Relaxed point defects in SbSc3Te3 (I4132)

Each is one defect in a periodic cell, named by the atoms that it adds and removes. Nearby atoms may have rearranged, and its site needn't be the most stable one. Unless it was free, the lattice is the bulk crystal's, which may come from another functional.

One interstitial H atom (HSb8Sc24Te24), relaxed in r2SCAN+rVV10 with the lattice free:
57
Lattice="-11.6902 0.03 0.0015 0.0301 -11.6902 -0.0015 -0.0015 0.0015 11.6905" pbc="T T T"
Te -4.378 -10.213 1.446
Te -7.288 -7.314 1.447
Sb -10.217 -10.191 1.456
Sc -7.294 -10.232 1.521
Sc -1.457 -10.239 1.479
Sc -10.208 -7.256 1.477
Sc -4.372 -7.289 1.493
Sb -1.446 -7.304 1.458
Te -4.374 -4.374 1.461
Sc -1.451 -4.367 1.454
Te -10.22 -4.348 1.461
Te -7.299 -1.453 1.468
Te -1.452 -1.457 1.457
Sc -10.225 -1.441 1.458
Sc -10.224 -10.185 4.391
Te -7.288 -10.214 4.384
Te -1.45 -10.228 4.388
Te -10.215 -7.274 4.389
Te -4.373 -7.299 4.384
Sc -1.445 -7.312 4.394
Sc -10.214 -4.363 4.386
Te -7.302 -4.376 4.381
Sc -4.386 -4.372 4.374
Sb -1.455 -4.381 4.384
Sc -7.289 -1.46 4.379
Te -4.378 -1.451 4.38
Sb -10.223 -1.429 4.386
Sc -1.467 -1.45 4.384
Sc -7.307 -10.22 7.247
Te -10.217 -10.195 7.302
Te -4.387 -10.214 7.322
Te -7.287 -7.304 7.322
Sc -4.363 -7.298 7.275
Te -1.448 -7.3 7.307
Sc -7.313 -4.383 7.29
Sb -4.378 -4.372 7.31
Sc -1.441 -4.377 7.314
Te -10.222 -4.348 7.312
Sb -7.295 -1.453 7.314
Te -1.452 -1.456 7.309
Sc -10.235 -1.431 7.313
Sc -4.36 -1.444 7.293
Sb -7.345 -10.27 10.23
Sc -4.313 -10.253 10.229
Te -1.446 -10.235 10.229
Sc -10.288 -10.116 10.213
H -5.993 -8.918 10.223
Sb -4.357 -7.282 10.23
Sc -1.428 -7.306 10.216
Te -10.221 -7.222 10.234
Sc -7.329 -7.237 10.231
Te -7.311 -4.371 10.229
Sc -4.382 -4.353 10.243
Te -1.465 -4.389 10.229
Sc -7.222 -1.522 10.247
Te -4.328 -1.455 10.227
Te -10.143 -1.347 10.231
